Relaxed crystal structures

Bi2TeO6 (Cmce), relaxed in r2SCAN:
{"group": "Cmce", "cell": {"a": 5.387, "b": 16.665, "c": 5.386}, "sites": [["Bi", "8f", 0, 0.1729, 0.4869], ["Te", "4a", 0, 0, 0], ["O", "8e", 0.25, 0.2483, 0.25], ["O", "8e", 0.25, 0.4721, 0.25], ["O", "8f", 0, 0.1094, 0.0778]]}
